Relaxed structures: Fm-3m PtSn2(111) on P63/mmc Ti3Al(0001)

7 cells of PtSn2(111) on 4 of Ti3Al(0001), with [12-3] along [11-20]; the film is strained by −4.9% and −4.9% in the plane and +7.0% along its normal. The learned potential PET-MAD placed the film on the substrate, for up to three pairs of terminations. DFT then relaxed up to 6 Å on each side of the interface, with the rest of the substrate held and the rest of the film rigid, and the same atoms of each slab alone.

The interface (20 Al, 28 Pt, 56 Sn and 60 Ti atoms), relaxed in r2SCAN+rVV10:
164
Lattice="11.4809 0 0 -5.7405 9.9428 0 0 0 40.32" pbc="T T F"
Al -0.004 3.312 7.297
Al 5.736 3.312 7.297
Al -2.874 8.283 7.297
Al 2.866 8.283 7.297
Ti 1.517 0.874 7.404
Ti 4.214 0.877 7.397
Ti 7.257 0.874 7.404
Ti 9.955 0.877 7.397
Ti 2.867 3.208 7.401
Ti 8.607 3.208 7.401
Ti -1.353 5.845 7.404
Ti 1.344 5.848 7.397
Ti 4.387 5.845 7.404
Ti 7.085 5.848 7.397
Ti -0.003 8.179 7.401
Ti 5.737 8.179 7.401
Ti 0.002 1.684 9.627
Ti 5.742 1.684 9.627
Ti -1.413 4.133 9.628
Ti 1.416 4.131 9.626
Ti 4.328 4.133 9.628
Ti 7.156 4.131 9.626
Ti -2.869 6.656 9.627
Ti 2.872 6.656 9.627
Ti -4.283 9.104 9.628
Ti -1.455 9.103 9.626
Ti 1.457 9.104 9.628
Ti 4.286 9.103 9.626
Al 2.871 1.658 9.683
Al 8.611 1.658 9.683
Al 0.001 6.63 9.683
Al 5.741 6.63 9.683
Ti 1.465 0.846 11.968
Ti 4.276 0.846 11.968
Ti 7.205 0.846 11.968
Ti 10.016 0.846 11.968
Al 0 3.314 11.968
Ti 2.87 3.28 11.968
Al 5.741 3.314 11.968
Ti 8.611 3.28 11.968
Ti -1.405 5.817 11.968
Ti 1.405 5.817 11.968
Ti 4.335 5.817 11.968
Ti 7.146 5.817 11.968
Al -2.87 8.286 11.968
Ti 0 8.251 11.968
Al 2.87 8.286 11.968
Ti 5.741 8.251 11.968
Ti 5.656 1.713 14.244
Al 8.662 1.674 14.245
Al 5.742 6.605 14.227
Ti -4.228 9.128 14.244
Ti -0.002 1.609 14.317
Al 2.845 1.657 14.287
Ti 1.414 4.112 14.29
Ti 7.18 4.053 14.266
Ti -1.451 4.176 14.332
Ti 4.307 4.173 14.301
Ti -2.837 6.639 14.255
Al -0.012 6.623 14.331
Ti 2.943 6.649 14.302
Ti 1.419 9.005 14.258
Ti -1.396 9.144 14.307
Ti 4.219 9.166 14.254
Ti 7.151 0.796 16.263
Ti 5.75 8.312 16.329
Al -0.009 3.31 16.413
Ti 7.202 5.777 16.407
Al -2.866 8.219 16.401
Al 5.777 3.308 16.483
Ti 1.511 5.816 16.494
Al 2.842 8.288 16.482
Ti 4.275 0.907 16.572
Ti 2.894 3.244 16.592
Ti 8.598 3.173 16.616
Ti 1.502 0.791 16.688
Ti 4.397 5.862 16.695
Ti 9.923 0.767 16.804
Ti -1.342 5.793 16.768
Ti 0.018 8.324 16.777
Pt 7.155 7.483 18.413
Sn 4.532 8.151 18.783
Sn -2.258 9.248 18.808
Sn 7.454 1.013 18.945
Sn -0.229 2.31 18.897
Sn 4.418 3.833 18.89
Sn 8.287 4.965 18.922
Pt 2.527 1.857 18.973
Sn 0.716 6.615 19.021
Pt 3.278 6.082 20.025
Pt 9.848 0.408 20.244
Pt -0.823 4.692 20.238
Pt 0.011 8.976 20.193
Pt 6.628 3.318 20.339
Sn -4.693 9.73 20.602
Sn 5.993 6.023 20.669
Sn 1.745 3.95 20.757
Sn 4.771 1.448 21.017
Sn -1.833 7.077 21.099
Sn 2.437 8.434 21.184
Sn 9.044 2.772 21.299
Sn 2.362 1.823 22.882
Sn 3.323 5.988 22.873
Sn -4.205 7.569 22.925
Sn 9.926 0.382 22.984
Sn 6.493 3.335 23.011
Sn -0.743 4.729 22.98
Sn -0.048 8.976 22.975
Pt 4.88 1.384 24.102
Pt 9.001 2.795 24.116
Pt -1.675 7.058 24.122
Pt 2.437 8.461 24.055
Pt 1.635 4.218 24.155
Pt 5.715 5.645 24.199
Pt -4.927 9.898 24.206
Sn 7.357 0.903 25.11
Sn -0.024 2.324 25.11
Sn 4.076 3.744 25.11
Sn 8.177 5.164 25.11
Sn 0.796 6.585 25.11
Sn 4.896 8.005 25.11
Sn -2.484 9.425 25.11
Sn 4.896 1.377 26.959
Sn 8.996 2.797 26.959
Sn 1.616 4.217 26.959
Sn 5.716 5.638 26.959
Sn -1.664 7.058 26.959
Sn 2.436 8.479 26.959
Sn -4.945 9.899 26.959
Pt 7.358 0.903 28.029
Pt -0.023 2.324 28.029
Pt 4.077 3.744 28.029
Pt 8.178 5.164 28.029
Pt 0.797 6.585 28.029
Pt 4.897 8.005 28.029
Pt -2.483 9.426 28.029
Sn 9.818 0.429 29.089
Sn 2.437 1.85 29.089
Sn 6.537 3.27 29.089
Sn -0.843 4.69 29.089
Sn 3.257 6.111 29.089
Sn -4.123 7.531 29.089
Sn -0.023 8.951 29.089
Sn 7.36 0.901 30.95
Sn -0.02 2.322 30.95
Sn 4.08 3.742 30.95
Sn 8.18 5.163 30.95
Sn 0.8 6.583 30.95
Sn 4.9 8.003 30.95
Sn -2.481 9.424 30.95
Pt 9.82 0.428 31.878
Pt 2.44 1.849 31.878
Pt 6.54 3.269 31.878
Pt -0.841 4.689 31.878
Pt 3.26 6.11 31.878
Pt -4.121 7.53 31.878
Pt -0.021 8.951 31.878
Sn 4.901 1.373 33.077
Sn 9.002 2.793 33.077
Sn 1.621 4.213 33.077
Sn 5.721 5.634 33.077
Sn -1.659 7.054 33.077
Sn 2.441 8.475 33.077
Sn -4.939 9.895 33.077

The strained slab of Fm-3m PtSn2(111) alone (28 Pt and 56 Sn atoms), relaxed in r2SCAN+rVV10:
84
Lattice="11.4809 0 0 -5.7405 9.9428 0 0 0 28" pbc="T T F"
Sn 7.372 0.851 6.981
Sn -0.009 2.271 6.981
Sn 4.091 3.692 6.981
Sn 8.192 5.112 6.981
Sn 0.811 6.532 6.981
Sn 4.911 7.953 6.981
Sn -2.469 9.373 6.981
Pt 9.832 0.382 8.195
Pt 2.451 1.802 8.195
Pt 6.551 3.222 8.195
Pt -0.829 4.643 8.195
Pt 3.271 6.063 8.195
Pt -4.109 7.484 8.195
Pt -0.009 8.904 8.195
Sn 4.913 1.33 9.086
Sn 9.014 2.75 9.086
Sn 1.633 4.17 9.086
Sn 5.733 5.591 9.086
Sn -1.647 7.011 9.086
Sn 2.453 8.432 9.086
Sn -4.928 9.852 9.086
Sn 9.845 0.393 10.966
Sn 2.465 1.813 10.966
Sn 6.565 3.234 10.966
Sn -0.816 4.654 10.966
Sn 3.285 6.074 10.966
Sn -4.096 7.495 10.966
Sn 0.005 8.915 10.966
Pt 4.925 1.341 12.022
Pt 9.026 2.761 12.022
Pt 1.645 4.181 12.022
Pt 5.745 5.602 12.022
Pt -1.635 7.022 12.022
Pt 2.465 8.443 12.022
Pt -4.915 9.863 12.022
Sn 7.383 0.864 13.066
Sn 0.002 2.285 13.066
Sn 4.103 3.705 13.066
Sn 8.203 5.126 13.066
Sn 0.822 6.546 13.066
Sn 4.923 7.966 13.066
Sn -2.458 9.387 13.066
Sn 4.923 1.338 14.915
Sn 9.023 2.758 14.915
Sn 1.642 4.179 14.915
Sn 5.743 5.599 14.915
Sn -1.638 7.02 14.915
Sn 2.462 8.44 14.915
Sn -4.918 9.86 14.915
Pt 7.384 0.865 15.986
Pt 0.003 2.285 15.986
Pt 4.104 3.705 15.986
Pt 8.204 5.126 15.986
Pt 0.823 6.546 15.986
Pt 4.924 7.966 15.986
Pt -2.457 9.387 15.986
Sn 9.844 0.391 17.045
Sn 2.464 1.811 17.045
Sn 6.564 3.231 17.045
Sn -0.817 4.652 17.045
Sn 3.284 6.072 17.045
Sn -4.097 7.492 17.045
Sn 0.003 8.913 17.045
Sn 7.387 0.863 18.907
Sn 0.006 2.283 18.907
Sn 4.106 3.704 18.907
Sn 8.207 5.124 18.907
Sn 0.826 6.544 18.907
Sn 4.926 7.965 18.907
Sn -2.454 9.385 18.907
Pt 9.847 0.39 19.835
Pt 2.466 1.81 19.835
Pt 6.566 3.23 19.835
Pt -0.814 4.651 19.835
Pt 3.286 6.071 19.835
Pt -4.095 7.492 19.835
Pt 0.006 8.912 19.835
Sn 4.928 1.334 21.033
Sn 9.028 2.754 21.033
Sn 1.647 4.175 21.033
Sn 5.748 5.595 21.033
Sn -1.633 7.015 21.033
Sn 2.467 8.436 21.033
Sn -4.913 9.856 21.033
